Relaxed structures: GaAs/In0.125Al0.375Ga0.5As0.4375P0.5625 on GaAs(001)

Each layer is strained to the substrate's lattice, and an alloy is one quasirandom cell.

Bulk In0.125Al0.375Ga0.5As0.4375P0.5625, strained in its (001) plane (6 Al, 7 As, 8 Ga, 2 In and 9 P atoms), relaxed in r2SCAN+rVV10:
32
Lattice="7.9917 0 0 0 7.9917 0 0 0 11.0657" pbc="T T T"
Al 0.07 4.005 0.619
Al 0.066 7.982 0.603
Ga 3.932 0.038 0.651
Al 3.923 3.955 0.671
As 5.997 7.914 1.932
P 1.996 0.012 2.027
As 6.005 4.072 1.956
P 1.981 3.978 2.053
Al 1.972 1.985 3.404
Ga 2.01 6.001 3.358
Al 5.972 6.009 3.424
In 6.022 1.981 3.483
As 0.014 6.078 4.767
P 0.125 1.906 4.853
As 3.881 2.012 4.938
As 3.973 5.985 4.856
Ga 0.072 0.025 6.249
In 0.016 3.968 6.284
Ga 3.971 4.013 6.344
Ga 3.935 7.979 6.296
As 6.012 0.016 7.634
P 2.073 3.997 7.734
P 5.913 3.988 7.721
P 1.988 7.991 7.656
Ga 2.012 1.986 9.012
Ga 1.966 6.008 8.974
Ga 6.027 5.973 9.026
Al 5.981 2.028 9.07
P 0.036 5.986 10.345
P 0.025 2.005 10.36
P 3.971 1.993 10.38
As 3.962 5.998 10.369

A superlattice of the two layers (11 Al, 36 As, 34 Ga, 3 In and 12 P atoms), relaxed in r2SCAN:
96
Lattice="7.9917 0 0 0 7.9917 0 0 0 33.5522" pbc="T T T"
Ga 0.034 0.021 0.71
Ga 0.035 3.98 0.719
Ga 3.97 4.013 0.738
Ga 3.971 7.976 0.741
As 6.006 0.002 2.106
As 6.002 3.992 2.106
As 1.996 4.01 2.168
As 1.994 7.977 2.166
Ga 5.996 1.997 3.53
Ga 6.004 5.994 3.525
Ga 1.999 1.997 3.552
Ga 1.991 5.994 3.575
As 4.01 5.993 4.95
As 4.003 1.997 4.951
As 7.988 1.998 4.953
As 7.981 5.993 4.966
Ga 7.988 0.002 6.367
Ga 4.001 3.996 6.361
Ga 7.988 3.993 6.368
Ga 4.001 7.991 6.36
As 5.993 0 7.777
As 2 3.995 7.773
As 5.993 3.994 7.777
As 2 7.99 7.772
Ga 2 1.997 9.186
Ga 5.993 1.997 9.183
Ga 1.999 5.993 9.188
Ga 5.993 5.994 9.185
As 4.001 1.996 10.593
As 7.987 1.996 10.592
As 4 5.993 10.598
As 7.988 5.994 10.595
Ga 4.003 0.002 12.006
Ga 7.984 0.001 12.004
Ga 4.003 3.991 12.004
Ga 7.984 3.993 12.001
As 1.997 0.005 13.396
As 1.996 3.987 13.391
As 5.994 3.993 13.431
As 5.994 7.991 13.434
Ga 1.993 1.998 14.809
Ga 2 5.99 14.78
Ga 5.997 1.997 14.853
Ga 5.992 5.991 14.851
As 3.973 2.007 16.242
As 0.039 5.989 16.223
As 3.957 5.979 16.223
As 0.021 1.997 16.261
Al 0.07 7.971 17.646
Ga 3.925 7.983 17.621
Al 0.064 4.011 17.654
Al 3.928 4 17.665
As 5.979 7.9 18.932
P 2.014 0.001 19.038
As 5.994 4.083 18.972
P 1.992 3.985 19.059
Al 1.983 1.984 20.402
Ga 2.015 5.999 20.376
Al 5.967 6.011 20.439
In 6.008 1.974 20.477
P 0.123 1.906 21.836
As 0.012 6.081 21.772
As 3.88 2.013 21.943
As 3.974 5.985 21.87
Ga 0.071 0.032 23.245
In 0.014 3.965 23.277
Ga 3.971 4.012 23.349
Ga 3.933 7.982 23.298
P 1.986 0.003 24.65
As 6.011 0.019 24.63
P 2.07 3.996 24.731
P 5.912 3.987 24.72
Ga 2.012 1.985 26.007
Ga 1.967 6.012 25.965
Ga 6.024 5.976 26.019
Al 5.978 2.026 26.064
P 0.023 2.005 27.343
P 0.035 5.99 27.326
P 3.969 1.988 27.377
As 3.96 6.007 27.367
Al 0.062 7.984 28.644
Ga 3.93 0.043 28.731
Al 0.071 4.006 28.654
Al 3.918 3.956 28.717
As 6.008 4.072 29.977
As 6.017 7.919 29.995
P 1.968 0.017 30.086
P 1.974 3.979 30.091
Ga 1.991 5.996 31.399
Al 1.939 1.996 31.454
In 6.054 2.003 31.527
Al 5.997 5.991 31.455
As 3.982 5.996 32.843
As 3.884 1.998 32.926
As 0.014 5.992 32.851
P 0.123 2.003 32.963
